Relaxed structures: amorphous SiO2/HfO2 with an oxide layer of 75% Cs and 25% P

Each slab has the added oxide between SiO2 below and HfO2 above. Learned potentials melted, quenched and relaxed it. DFT then relaxed only its middle, for up to 12 steps.

A slab (Cs6Hf24O104P2Si24), relaxed in r2SCAN:
160
Lattice="10.5 0 0 0 10.5 0 0 0 30" pbc="T T F"
O 4.816 9.271 5.005
O 5.303 1.534 5.132
O 2.946 6.941 5.229
O 7.318 10.379 5.217
O 1.127 8.597 5.32
O 5.71 4.229 5.433
Si 5.718 0.02 5.579
O 1.994 0.681 5.649
O 5.503 6.865 5.713
Si 4.252 7.87 5.721
O 0.053 6.23 5.796
O 7.854 5.862 5.931
Si 1.434 7.113 5.915
O 9.991 10.393 5.923
Si 5.011 2.874 6.014
O 3.381 3.003 5.98
O 0.699 2.908 6.089
Si 1.025 9.971 6.148
Si 8.499 0.38 6.229
O 8.59 2.023 6.206
Si 6.28 5.552 6.22
Si 2.096 2.129 6.405
Si 9.253 5.872 6.764
Si 9.8 2.844 6.936
O 5.594 0.103 7.202
O 3.852 8.416 7.188
O 9.397 4.352 7.302
O 1.685 7.072 7.534
O 5.571 2.79 7.558
O 1.512 9.627 7.678
O 8.112 10.235 7.672
O 6.005 5.307 7.821
O 2.183 1.842 8.009
O 9.069 6.907 8.027
Si 2.499 8.381 8.07
O 10.091 1.973 8.273
Si 6.66 10.375 8.384
Si 5.738 3.947 8.697
Si 1.039 2.133 9.134
O 6.115 8.997 9.088
O 4.256 3.807 9.363
O 6.762 0.942 9.626
Si 9.171 7.032 9.619
O 2.812 8.458 9.627
O 1.599 3.535 9.79
O 6.78 3.948 9.949
O 8.845 5.513 10.101
O 0.178 7.423 10.09
O 3.135 5.903 10.201
O 1.005 0.935 10.278
O 8.141 8.043 10.323
Si 3.043 4.255 10.372
O 6.302 6.501 10.398
O 9.059 0.083 10.527
Si 6.412 8.206 10.51
Si 7.349 5.304 10.673
Cs 3.959 0.811 10.81
Si 3.323 7.404 10.77
Si 7.554 0.434 10.986
O 4.741 8.048 11.243
Si 10.445 0.224 11.319
O 6.718 9.629 11.549
Si 0.554 7.633 11.651
O 3.268 3.784 11.857
O 2.158 7.469 11.955
O 0.324 9.253 11.96
O 7.688 1.635 12.082
O 7.596 5.341 12.293
O 10.17 6.525 12.498
O 10.261 1.247 12.565
O 9.485 3.727 12.721
Si 8.964 2.174 13.066
Si 9.064 5.309 13.072
Cs 5.024 5.615 13.705
Cs 1.594 3.817 14.085
Cs 6.145 0.275 14.562
O 8.596 1.903 14.56
O 8.961 5.623 14.602
Cs 9.389 8.407 15.122
O 5.207 2.945 15.283
O 5.675 7.414 15.989
O 3.129 1.816 16.114
P 4.304 2.849 16.458
Cs 7.872 3.86 16.643
O 3.619 4.171 16.893
P 5.659 8.252 17.203
O 4.53 9.326 17.274
O 0.67 10.258 17.271
Hf 1.648 1.476 17.392
O 0.347 2.961 17.431
O 7.093 8.897 17.434
O 4.951 2.409 17.81
O 5.339 7.583 18.609
O 9.508 5.211 18.942
O 2.486 0.209 18.965
O 2.315 2.669 18.968
Hf 4.079 4.006 18.997
O 5.729 5.004 19.022
O 2.351 5.268 19.023
O 9.247 0.22 19.075
Hf 0.64 4.103 19.057
Hf 0.576 9.528 19.121
Hf 7.754 9.32 19.329
O 9.663 8.138 19.436
O 2.083 8.174 19.446
Hf 4.034 9.199 19.355
O 5.876 10.269 19.384
O 7.525 2.41 20.256
Hf 5.836 6.35 20.448
O 7.415 7.668 20.364
O 4.276 2.519 20.509
O 0.314 2.697 20.489
Hf 9.152 6.372 20.476
Hf 5.912 1.338 20.61
Hf 2.444 1.435 20.603
Hf 9.205 1.478 20.634
Hf 2.487 6.536 20.596
O 4.213 7.729 20.763
O 0.679 0.067 20.949
O 4.031 5.195 21.014
O 0.603 5.607 21.01
O 3.953 0.019 21.055
O 7.563 5.292 21.111
O 7.672 10.474 21.121
O 2.336 1.206 22.692
O 5.832 1.202 22.693
O 9.336 1.201 22.698
O 2.338 6.456 22.699
O 5.833 6.452 22.702
O 9.333 6.452 22.702
O 2.33 3.929 22.894
O 5.832 3.928 22.893
O 9.336 3.925 22.893
O 2.332 9.18 22.897
O 5.834 9.175 22.892
O 9.333 9.176 22.889
Hf 0.583 5.04 23.186
Hf 4.082 5.042 23.187
Hf 7.585 5.042 23.184
Hf 0.582 10.292 23.178
Hf 4.085 10.29 23.18
Hf 7.583 10.291 23.179
Hf 2.333 2.453 24.279
Hf 5.831 2.455 24.277
Hf 9.334 2.455 24.28
Hf 2.333 7.706 24.284
Hf 5.834 7.704 24.284
Hf 9.334 7.708 24.281
O 7.576 1.163 24.649
O 0.591 1.16 24.652
O 4.085 1.16 24.651
O 0.581 3.6 24.712
O 4.079 3.6 24.707
O 7.585 3.602 24.704
O 0.59 6.412 24.656
O 4.084 6.409 24.661
O 7.585 6.412 24.657
O 4.085 8.849 24.705
O 0.579 8.853 24.706
O 7.584 8.853 24.705

A slab (Cs6Hf24O104P2Si24), relaxed in r2SCAN:
160
Lattice="10.5 0 0 0 10.5 0 0 0 30" pbc="T T F"
O 3.835 1.949 5.023
O 5.42 7.312 5.022
O 4.566 9.791 5.105
O 7.179 9.641 5.183
O 4.214 4.76 5.27
O 2.009 0.063 5.457
O 0.617 8.298 5.514
O 9.753 10.49 5.515
O 0.619 5.64 5.649
O 2.869 7.014 5.561
Si 5.799 8.831 5.588
Si 3.579 0.453 5.666
Si 4.319 6.324 5.765
O 7.817 1.751 5.872
Si 3.627 3.347 5.869
Si 8.202 0.136 5.995
O 2.006 3.444 6.047
Si 0.658 9.84 6.011
Si 1.352 7.005 6.109
O 9.778 3.491 6.157
Si 0.667 4.243 6.479
Si 8.435 2.931 6.857
O 3.978 0.544 7.244
O 5.976 8.555 7.181
O 4.425 3.103 7.265
O 7.401 4.099 7.38
O 4.625 6.351 7.368
O 0.725 9.852 7.62
O 8.092 10.269 7.59
O 1.272 7.04 7.743
Si 4.677 1.736 8.103
O 0.771 4.534 8.078
O 8.822 2.155 8.224
Si 5.634 7.336 8.194
O 6.238 1.427 8.427
Si 7.788 0.97 8.638
O 6.863 6.361 8.644
Si 7.022 4.745 8.848
Si 1.155 5.888 8.889
Si 1.139 9.697 9.151
O 2.516 8.872 9.411
O 3.879 1.817 9.484
O 5.032 8.067 9.499
O 5.668 4.184 9.602
O 1.448 0.669 9.741
O 2.556 5.76 9.693
O 8.2 4.357 9.905
O 0.019 6.217 9.993
O 10.375 9.12 10.024
O 8.115 0.697 10.171
Si 3.82 8.711 10.366
Si 4.051 1.318 11.003
O 4.297 10.177 10.981
Si 5.334 3.999 11.206
Si 1.327 0.896 11.342
Si 2.919 6.01 11.271
Si 8.943 1.187 11.477
O 10.471 1.759 11.482
Si 8.176 4.133 11.527
O 3.473 7.541 11.454
O 5.129 2.407 11.59
O 4.061 4.908 11.641
Si 10.486 6.162 11.629
Si 10.243 9.167 11.669
O 2.68 1.605 11.838
O 8.217 2.551 11.99
O 6.661 4.557 11.997
O 9.402 5.034 12.085
O 1.516 5.804 12.091
O 1.119 9.957 12.096
O 10.061 7.649 12.172
O 9.06 10.202 12.201
Cs 6.154 7.285 13.798
O 8.447 5.946 14.884
O 3.482 8.863 14.939
O 3.613 6.342 15.109
Cs 8.255 2.744 15.321
Cs 1.685 4.164 15.524
P 3.539 7.672 15.866
P 8.934 6.159 16.319
Cs 0.904 10.18 16.319
O 10.481 6.303 16.389
Cs 6.699 9.905 16.442
Cs 5.642 4.962 16.814
O 4.77 7.804 16.839
O 2.393 7.681 16.95
O 8.284 7.37 16.994
O 8.583 4.823 17.092
O 9.017 1.046 17.178
O 2.111 5.062 18.046
Hf 0.992 6.692 18.274
O 10.48 8.55 18.451
O 7.335 2.767 18.825
Hf 3.825 8.178 18.787
O 2.487 9.834 18.778
O 5.025 9.93 18.766
O 2.183 2.394 18.921
O 4.656 2.68 18.918
Hf 8.719 1.155 19.063
O 4.355 6.113 19.074
O 7.205 6.149 19.13
O 7.788 9.682 19.061
Hf 8.5 4.489 19.214
O 9.877 5.988 19.22
Hf 3.596 0.911 19.42
Hf 3.353 4.257 19.418
Hf 8.703 7.806 19.357
O 9.828 3.023 19.587
O 2.081 7.572 19.82
O 10.42 0.593 19.979
Hf 0.884 9.325 20.258
Hf 0.976 2.396 20.515
Hf 6.095 2.687 20.525
O 4.852 8.11 20.547
Hf 6.254 9.733 20.492
Hf 5.831 6.253 20.578
O 4.947 4.379 20.808
O 4.995 0.92 20.852
O 7.509 0.981 20.898
O 2.132 4.102 20.936
O 9.902 8.238 20.857
O 2.271 0.781 20.989
O 7.534 4.294 20.98
O 7.315 7.894 20.964
O 1.062 2.584 22.631
O 6.308 2.6 22.63
O 1.066 6.087 22.633
O 6.311 6.09 22.63
O 1.059 9.593 22.626
O 6.309 9.587 22.623
O 3.586 2.594 22.829
O 8.836 2.593 22.825
O 3.589 6.091 22.826
O 8.841 6.088 22.819
O 3.586 9.592 22.818
O 8.833 9.589 22.829
Hf 2.471 0.841 23.112
Hf 7.724 0.842 23.111
Hf 2.473 4.342 23.117
Hf 7.72 4.342 23.115
Hf 2.474 7.842 23.11
Hf 7.722 7.837 23.111
Hf 5.057 2.593 24.216
Hf 10.307 2.589 24.213
Hf 5.059 6.092 24.215
Hf 10.306 6.088 24.213
Hf 5.057 9.591 24.206
Hf 10.309 9.588 24.211
O 1.1 0.837 24.585
O 3.91 0.84 24.637
O 6.35 0.843 24.578
O 9.161 0.842 24.639
O 1.1 4.337 24.587
O 3.91 4.345 24.647
O 6.351 4.345 24.59
O 9.159 4.342 24.641
O 1.101 7.844 24.579
O 3.91 7.845 24.637
O 6.351 7.842 24.582
O 9.16 7.835 24.639

A slab (Cs6Hf24O104P2Si24), relaxed in r2SCAN:
160
Lattice="10.5 0 0 0 10.5 0 0 0 30" pbc="T T F"
O 3.696 0.195 5.048
O 1.957 2.213 5.085
O 0.95 10.071 5.134
O 6.264 9.827 5.248
O 7.103 7.134 5.421
O 8.821 9.131 5.431
Si 2.177 0.62 5.508
O 6.562 4.452 5.516
O 9.173 5.46 5.511
O 1.336 4.87 5.601
O 0.394 7.495 5.762
Si 5.102 0.3 5.904
O 3.919 3.954 5.86
Si 7.304 8.705 5.876
Si 10.387 9.056 5.918
O 5.554 1.892 6.024
Si 2.313 3.588 5.951
Si 7.601 5.665 5.958
Si 0.138 5.901 6.112
Si 5.445 3.518 6.318
O 2.238 0.575 7.116
O 4.855 10.169 7.388
O 2.057 3.175 7.499
O 6.982 8.707 7.489
O 10.259 9.547 7.461
O 7.612 5.646 7.58
O 0.058 5.784 7.727
O 5.776 3.847 7.908
Si 1.889 1.726 8.183
O 4.657 7.613 8.293
Si 5.565 8.991 8.254
O 0.335 1.472 8.58
Si 6.919 4.729 8.712
Si 10.296 10.442 8.79
Si 0.068 5.508 9.289
O 2.914 1.583 9.373
O 10.194 3.943 9.479
O 8.875 0.02 9.556
Si 4.9 6.593 9.625
O 7.665 3.676 9.666
O 6.341 5.882 9.658
O 5.743 9.719 9.703
O 3.943 5.307 9.838
O 0.832 9.736 9.83
O 1.537 5.58 9.901
O 9.575 6.425 10.181
Si 9.051 3.545 10.52
Si 2.691 4.99 10.828
O 3.17 9.219 10.763
Si 3.034 1.796 10.947
Si 5.67 0.14 11.047
O 4.938 7.364 11.03
Si 8.681 0.557 11.105
O 9.265 2.094 11.106
O 4.585 1.375 11.216
Si 1.672 9.73 11.192
O 7.072 0.848 11.285
O 2.775 3.388 11.258
O 1.979 0.798 11.711
O 9.034 4.521 11.82
Si 9.376 6.184 11.834
Si 4.169 8.521 11.834
O 2.706 5.839 12.192
Cs 5.905 3.945 12.311
O 1.203 8.62 12.268
O 5.297 9.616 12.273
O 9.351 10.333 12.308
O 0.327 6.338 12.542
O 8.203 6.906 12.577
Si 1.81 7.131 12.856
O 3.415 7.959 13.114
Cs 9.432 2.43 14.101
Cs 6.13 7.07 14.33
Cs 9.552 8.682 14.446
O 1.633 7.067 14.501
O 6.297 2.369 14.684
Si 1.829 6.443 15.939
P 6.361 2.884 16.093
O 6.084 4.455 16.113
O 3.079 5.418 16.058
O 0.448 5.513 16.213
Cs 4.578 10.055 16.322
O 7.752 2.526 16.693
O 5.26 2.305 17.013
O 1.806 7.576 17.07
Hf 4.619 5.329 17.294
O 5.197 7.19 17.331
Cs 1.79 2.462 17.372
P 10.064 5.501 17.498
O 9.111 6.681 17.531
O 9.54 4.099 17.608
O 9.984 1.185 18.746
Hf 8.463 2.525 18.695
O 3.925 3.959 18.656
O 0.519 5.722 18.732
O 3.77 1.068 18.878
O 6.786 3.81 18.873
O 6.987 8.928 18.902
O 6.928 1.212 18.992
O 3.537 6.319 19
Hf 1.78 7.555 19.09
Hf 5.229 2.435 19.225
O 6.934 6.464 19.273
O 0.118 8.698 19.328
O 3.218 8.863 19.336
Hf 5.236 7.706 19.377
Hf 8.576 7.761 19.391
O 8.923 3.882 20.276
Hf 10.266 0.059 20.393
Hf 3.513 4.928 20.528
Hf 7.013 4.946 20.525
Hf 6.969 10.364 20.508
Hf 3.564 10.492 20.493
O 1.771 3.85 20.588
Hf 0.139 4.886 20.669
O 5.262 9.224 20.735
O 5.22 3.848 20.843
O 8.658 9.213 20.781
O 1.656 0.659 20.89
O 8.878 6.408 20.916
O 1.659 6.495 20.926
O 5.235 1.228 21.002
O 8.664 1.227 21.006
O 5.14 6.418 21.002
O 3.46 0.013 22.644
O 6.965 0.013 22.644
O 10.464 0.012 22.645
O 3.468 5.264 22.644
O 6.97 5.263 22.641
O 10.465 5.262 22.643
O 3.469 2.54 22.844
O 6.971 2.542 22.841
O 10.468 2.541 22.842
O 3.468 7.792 22.838
O 6.966 7.791 22.836
O 10.468 7.79 22.838
Hf 1.717 1.429 23.13
Hf 5.22 1.43 23.128
Hf 8.718 1.428 23.13
Hf 1.718 6.679 23.125
Hf 5.217 6.679 23.124
Hf 8.717 6.679 23.123
Hf 3.469 4.014 24.23
Hf 6.971 4.018 24.228
Hf 10.468 4.014 24.23
Hf 3.466 9.266 24.229
Hf 6.966 9.263 24.227
Hf 10.466 9.265 24.229
O 1.715 0.06 24.602
O 5.215 0.061 24.6
O 8.716 0.061 24.605
O 1.719 5.31 24.599
O 5.22 5.311 24.598
O 8.718 5.314 24.601
O 8.715 8.12 24.648
O 1.717 2.868 24.658
O 5.221 2.871 24.655
O 8.719 2.872 24.655
O 1.717 8.12 24.651
O 5.218 8.119 24.651

A slab (Cs6Hf24O104P2Si24), relaxed in r2SCAN:
160
Lattice="10.5 0 0 0 10.5 0 0 0 31" pbc="T T F"
O 6.327 1.685 5.548
O 8.274 3.358 5.467
O 5.627 4.313 5.782
O 10.084 5.055 5.876
O 4.597 10.316 5.908
O 1.891 0.118 6.007
Si 6.782 3.162 6.038
O 0.167 2.249 6.181
Si 9.652 3.538 6.322
O 1.067 7.062 6.329
O 9.02 7.674 6.348
O 9.786 10.264 6.308
O 7.184 9.766 6.41
Si 5.993 0.391 6.476
O 3.271 8.268 6.548
O 3.303 5.57 6.623
Si 3.222 9.884 6.628
Si 0.534 0.724 6.71
Si 10.114 6.482 6.686
Si 8.67 9.215 6.838
Si 4.653 4.762 7.048
Si 2.508 6.942 7.04
O 6.888 3.154 7.667
O 4.352 3.371 7.884
O 9.363 3.619 7.906
O 5.704 0.952 8
O 5.41 5.811 8.014
O 3.261 10.345 8.18
O 0.81 0.624 8.34
O 9.987 6.098 8.278
Si 5.638 2.513 8.473
O 8.748 9.251 8.46
O 2.224 7.022 8.633
Si 9.175 4.836 8.944
O 6.569 7.898 8.958
Si 2.168 0.381 9.23
O 7.698 5.417 9.209
Si 6.348 6.304 9.213
Si 7.671 8.889 9.616
O 2.497 1.918 9.761
O 2.837 4.611 9.85
O 5.874 2.776 10.027
Si 2.268 6.147 9.982
O 7.033 10.244 10.272
O 9.589 4.179 10.372
O 2.193 9.935 10.543
O 0.8 6.003 10.63
O 5.619 6.111 10.635
Si 2.648 3.216 10.72
O 8.373 8.088 10.841
O 3.089 7.052 10.998
Si 0.189 4.74 11.422
O 4.696 10.152 11.514
Si 5.545 2.886 11.616
O 1.293 3.528 11.607
O 3.93 3.004 11.693
Si 6.258 10.451 11.709
Cs 10.128 0.723 11.842
Si 3.095 10.118 11.991
O 6.295 1.532 12.213
Si 5.744 5.848 12.233
O 6.084 4.237 12.356
Si 8.003 7.99 12.435
Si 3.026 7.177 12.608
O 7.149 9.434 12.703
O 2.452 0.808 12.759
O 10.062 5.215 12.815
O 6.996 6.754 12.757
O 3.141 8.752 12.91
O 4.373 6.295 13.014
O 1.612 6.707 13.23
O 9.437 7.787 13.165
Si 0.006 6.559 13.732
Cs 1.442 2.502 15.04
O 10.408 6.38 15.258
Cs 4.631 9.684 15.931
O 5.455 5.858 16.579
O 1.694 0.296 16.7
Cs 8.364 5.069 16.891
Cs 2.126 5.342 17.017
Cs 9.283 10.449 17.063
O 10.31 2.867 17.595
O 6.532 7.942 17.638
P 5.437 6.831 17.708
O 3.236 2.029 17.76
O 4 7.44 17.851
P 2.416 0.712 17.957
O 3.349 10.108 18.461
O 5.78 6.255 19.13
O 1.467 1.125 19.157
O 8.507 1.395 19.445
Hf 10.289 2.721 19.486
O 1.486 6.649 19.48
O 8.768 6.639 19.529
O 5.319 1.348 19.575
O 1.771 3.782 19.616
O 5.199 3.837 19.638
O 8.535 3.916 19.608
O 8.734 9.158 19.596
Hf 3.21 8.145 19.682
O 1.406 9.119 19.685
Hf 3.559 2.673 19.823
O 5.199 8.865 19.849
Hf 7.048 7.918 19.867
Hf 6.917 2.568 20.069
Hf 10.37 7.813 20.112
O 3.562 6.486 20.885
Hf 1.682 5.246 21.044
Hf 1.574 0.08 21.112
Hf 8.68 0.102 21.092
O 10.426 1.239 21.139
Hf 5.209 5.316 21.069
Hf 8.685 5.28 21.111
Hf 5.158 10.477 21.079
O 3.319 1.229 21.175
O 6.907 6.496 21.328
O 10.42 3.992 21.431
O 6.937 1.211 21.509
O 3.458 3.999 21.547
O 10.431 6.463 21.53
O 3.325 9.228 21.506
O 6.997 9.218 21.525
O 6.918 3.955 21.593
O 10.356 9.221 21.628
O 1.665 5.115 23.221
O 5.166 5.119 23.222
O 8.658 5.12 23.223
O 1.665 10.364 23.216
O 5.166 10.368 23.218
O 8.656 10.368 23.217
O 1.668 2.589 23.412
O 5.17 2.591 23.417
O 8.668 2.592 23.415
O 1.667 7.838 23.413
O 5.168 7.84 23.418
O 8.666 7.841 23.415
Hf 3.418 3.704 23.703
Hf 6.918 3.709 23.706
Hf 10.418 3.704 23.703
Hf 3.419 8.953 23.7
Hf 6.917 8.958 23.703
Hf 10.418 8.952 23.699
Hf 1.668 1.117 24.799
Hf 5.169 1.118 24.803
Hf 8.667 1.119 24.801
Hf 1.668 6.367 24.803
Hf 5.168 6.368 24.807
Hf 8.666 6.37 24.806
O 3.417 2.263 25.229
O 6.919 2.266 25.229
O 10.419 2.264 25.228
O 3.418 5.073 25.176
O 6.915 5.075 25.184
O 10.416 5.074 25.174
O 3.417 7.515 25.23
O 6.919 7.517 25.232
O 10.418 7.515 25.229
O 3.417 10.322 25.171
O 6.916 10.324 25.179
O 10.415 10.323 25.169

A slab (Cs6Hf24O104P2Si24), relaxed in r2SCAN:
160
Lattice="10.5 0 0 0 10.5 0 0 0 31" pbc="T T F"
O 10.432 10.447 5.316
O 2.629 0.649 5.416
O 0.204 5.222 5.414
O 7.85 9.579 5.439
O 2.8 4.302 5.533
O 0.784 2.546 5.594
O 5.471 4.987 5.645
O 8.093 5.905 5.604
O 6.049 7.687 5.798
O 9.876 7.841 5.767
O 5.212 10.276 5.812
Si 1.084 0.961 5.897
Si 1.238 4.073 5.995
Si 9.383 9.387 6.009
O 4.524 2.376 6.129
Si 6.55 6.152 6.112
Si 9.622 6.257 6.114
Si 4.257 4.004 6.228
Si 6.425 9.243 6.197
Si 4.026 0.804 6.285
O 1.032 0.646 7.485
O 1.184 4.244 7.607
O 9.28 9.691 7.614
O 6.723 6.075 7.706
O 9.85 6.064 7.733
O 3.598 0.367 7.818
O 4.113 4.438 7.786
O 6.734 9.429 7.799
Si 2.177 0.593 8.607
Si 0.467 5.274 8.627
Si 8.024 10.09 8.562
O 7.815 1.216 8.653
O 5.628 2.714 8.932
Si 4.696 4.003 9.219
Si 6.312 6.477 9.207
O 1.581 6.27 9.298
O 2.237 1.882 9.522
O 5.331 7.742 9.567
O 1.788 9.838 9.555
Si 6.941 2.123 9.672
O 5.568 5.19 9.848
O 10.426 4.393 9.879
O 8.091 9.464 10.037
O 7.667 6.641 10.075
O 7.8 3.332 10.376
O 3.603 3.759 10.383
O 6.411 1.164 10.833
Si 1.91 6.668 10.844
Si 2.793 2.44 10.925
Si 4.765 7.924 11.109
Si 1.258 9.605 11.079
O 3.477 6.889 11.2
O 1.141 7.994 11.259
O 10.219 10.039 11.345
Si 0.461 4.167 11.402
Si 8.73 9.474 11.531
O 1.479 2.962 11.706
Si 7.486 6.794 11.683
O 4.433 9.37 11.664
O 1.283 5.514 11.827
O 3.756 1.612 11.878
Si 8.079 3.755 11.929
O 5.96 7.259 12.044
O 8.547 7.944 12.13
O 2.163 10.31 12.15
O 9.661 3.805 12.286
O 7.603 5.282 12.309
Si 6.772 1.078 12.408
O 7.998 0.013 12.53
Si 3.828 0.106 12.747
O 7.319 2.617 12.826
O 5.515 0.633 13.235
Cs 4.596 4.553 13.155
O 3.457 10.295 14.262
Cs 1.825 8.006 14.379
O 9.981 8.336 15.747
O 4.771 5.006 15.851
Cs 5.429 8.344 15.92
Cs 5.107 1.827 16.048
Cs 0.233 0.893 16.051
Cs 10.335 5.142 16.179
O 2.702 3.796 16.717
P 3.65 5.02 16.843
O 2.901 6.399 16.794
O 7.92 7.243 16.777
P 8.977 8.378 16.866
O 8.38 9.804 17.009
O 9.085 1.982 18.218
O 9.608 7.956 18.25
O 4.081 4.913 18.348
O 3.987 8.822 18.547
O 6.468 1.742 18.649
O 1.344 1.566 18.691
O 3.836 1.609 18.679
O 9.176 5.084 18.679
O 1.535 8.71 18.659
O 6.7 5.11 18.775
O 1.523 5.158 18.804
Hf 2.682 7.013 18.872
O 6.899 8.668 18.884
Hf 7.812 0.219 18.963
Hf 2.564 3.269 18.981
Hf 7.908 6.751 19.012
Hf 2.722 10.423 19.198
Hf 7.97 3.329 19.287
O 9.614 10.181 19.679
Hf 0.1 8.552 20.123
Hf 10.328 1.636 20.225
Hf 0.051 5.189 20.218
O 4.168 6.846 20.155
Hf 5.331 8.644 20.157
Hf 5.231 1.757 20.307
Hf 5.334 5.08 20.287
O 3.98 3.456 20.439
O 8.314 1.525 20.496
O 9.361 6.931 20.495
O 9.485 3.54 20.597
O 1.466 6.953 20.581
O 4.095 10.417 20.593
O 6.524 10.394 20.649
O 1.386 3.292 20.65
O 6.471 3.409 20.697
O 6.696 6.84 20.725
O 1.362 10.345 20.727
O 5.439 8.621 22.221
O 0.271 5.207 22.328
O 5.396 5.351 22.328
O 0.167 8.603 22.331
O 0.169 1.529 22.353
O 2.709 8.66 22.426
O 5.521 1.694 22.483
O 2.787 5.198 22.485
O 2.726 1.542 22.571
Hf 1.886 3.406 22.713
Hf 1.68 6.86 22.732
Hf 6.713 10.355 22.719
O 7.981 4.898 22.775
Hf 1.598 10.356 22.796
Hf 6.922 6.725 22.902
O 7.957 8.75 22.946
O 8.032 1.266 23.371
Hf 4.196 8.633 23.84
Hf 6.833 3.204 23.861
Hf 9.56 5.084 23.959
Hf 4.316 5.334 23.994
Hf 9.618 8.425 23.997
Hf 4.248 1.447 24.093
Hf 9.793 1.747 24.092
O 0.557 3.41 24.239
O 3.472 3.411 24.163
O 0.366 6.836 24.301
O 3.053 6.951 24.33
O 5.545 7.163 24.276
O 5.491 10.17 24.289
O 8.426 6.776 24.42
O 2.942 10.293 24.402
O 10.465 10.321 24.445
O 8.644 3.356 24.801
O 6.004 4.689 24.781
O 5.774 2.137 25.101

A slab (Cs6Hf24O104P2Si24), relaxed in r2SCAN:
160
Lattice="10.5 0 0 0 10.5 0 0 0 30" pbc="T T F"
O 8.019 7.15 5.051
O 6.321 9.27 5.156
O 5.318 6.712 5.302
O 4.869 4.063 5.443
O 8.17 0.663 5.506
Si 6.573 7.713 5.629
O 5.598 1.404 5.678
O 0.346 6.641 5.698
Si 6.651 0.181 5.943
O 3.066 2.214 5.856
O 2.818 5.676 5.949
Si 4.449 5.534 6.043
O 0.367 1.914 6.094
Si 9.285 6.987 6.089
Si 4.62 2.615 6.176
O 8.524 3.012 6.275
Si 9.27 1.555 6.371
O 1.88 10.378 6.421
Si 1.857 1.486 6.653
Si 1.638 6.504 6.7
O 9.398 8.479 6.742
O 8.886 5.684 6.971
O 2.342 7.92 7.019
O 6.735 7.722 7.248
Si 8.494 4.187 7.388
O 6.513 10.289 7.541
O 4.791 5.529 7.638
O 9.37 0.597 7.694
Si 1.972 9.331 7.654
O 4.869 2.918 7.777
Si 9.541 9.507 7.998
O 7.057 4.287 8.088
O 2.27 1.735 8.241
O 1.124 5.967 8.166
O 9.59 3.572 8.416
Si 5.484 4.293 8.433
Si 6.81 8.898 8.358
O 0.569 9.319 8.491
O 3.149 9.835 8.646
O 8.314 9.022 8.976
O 5.651 8.801 9.468
Si 2.929 1.405 9.77
Si 1.192 6.106 9.774
Si 4.229 9.497 9.813
Si 9.626 3.874 10.006
O 5.161 4.524 9.977
O 4.364 0.582 10.146
O 0.009 5.178 10.346
O 3.295 2.807 10.529
O 2.658 5.857 10.514
O 1.099 7.598 10.456
O 8.148 4.022 10.63
O 1.896 0.57 10.703
O 10.311 2.631 10.738
O 3.608 8.479 10.9
Si 4.639 3.503 11.138
O 9.876 0.052 11.206
O 5.972 2.538 11.285
Si 2.522 7.339 11.297
Si 9.716 1.567 11.809
Si 7.341 3.249 11.814
Si 0.908 0.067 11.872
O 8.274 2.003 12.315
O 4.423 4.123 12.611
O 1.3 9.309 12.706
O 0.476 1.365 12.852
O 7.017 4.317 12.945
O 2.436 7.131 12.883
Cs 5.839 10.328 12.938
Cs 1.393 4.301 13.475
Si 5.613 4.318 13.844
Si 2.211 8.508 13.852
O 3.532 9.248 14.173
O 5.594 2.861 14.635
O 5.439 5.6 14.694
O 1.136 8.197 15.041
O 8.026 2.57 15.373
O 6.4 0.64 15.535
P 6.629 2.122 15.718
O 0.974 5.824 15.801
Cs 5.251 8.446 16.19
Cs 8.363 5.249 16.38
P 1.061 7.223 16.358
Cs 9.438 10.497 16.522
Cs 3.575 4.679 16.677
O 6.164 2.635 17.096
O 2.376 7.508 17.113
O 10.265 7.649 17.067
O 8.123 1.147 19.029
O 1.047 3.596 19.041
O 8.158 3.63 18.996
O 4.604 6.354 19.035
O 4.597 8.828 19.015
O 7.97 8.863 18.951
O 1.009 1.13 19.088
O 4.454 1.133 19.084
O 4.423 3.588 19.069
O 1.025 6.367 19.139
O 7.985 6.387 19.063
O 1.029 8.867 19.07
Hf 6.274 2.437 19.235
Hf 2.754 7.684 19.325
Hf 9.809 7.676 19.326
Hf 2.759 2.405 19.544
Hf 9.804 2.457 19.522
Hf 6.297 7.676 19.532
Hf 8.022 10.281 20.534
Hf 1.041 5.024 20.599
Hf 4.526 5.01 20.57
Hf 8.052 5.01 20.559
Hf 1.023 10.233 20.573
Hf 4.545 10.259 20.55
O 6.298 3.895 20.683
O 2.805 9.14 20.777
O 9.742 9.137 20.767
O 6.299 1.17 20.937
O 2.767 3.871 20.926
O 9.8 3.883 20.924
O 6.3 9.129 20.901
O 2.813 6.415 20.991
O 9.761 6.421 21.001
O 2.766 1.133 21.075
O 9.772 1.152 21.061
O 6.284 6.387 21.073
O 1.028 0.006 22.711
O 4.538 0.007 22.712
O 8.033 0.008 22.711
O 1.033 5.255 22.716
O 4.528 5.256 22.718
O 8.038 5.258 22.718
O 1.037 2.534 22.899
O 4.531 2.535 22.904
O 8.034 2.534 22.904
O 1.034 7.78 22.909
O 4.533 7.782 22.906
O 8.031 7.783 22.907
Hf 2.783 1.416 23.19
Hf 6.283 1.417 23.192
Hf 9.785 1.415 23.191
Hf 2.783 6.663 23.201
Hf 6.282 6.666 23.198
Hf 9.782 6.664 23.201
Hf 1.036 3.998 24.297
Hf 4.532 3.999 24.299
Hf 8.036 3.999 24.297
Hf 1.033 9.25 24.295
Hf 4.534 9.251 24.295
Hf 8.033 9.254 24.296
O 2.781 0.04 24.658
O 6.285 0.046 24.667
O 9.782 0.044 24.666
O 2.783 2.846 24.724
O 9.787 2.849 24.718
O 6.283 2.852 24.72
O 2.779 5.29 24.675
O 6.283 5.293 24.669
O 9.787 5.292 24.675
O 2.785 8.1 24.727
O 6.282 8.103 24.724
O 9.781 8.102 24.724
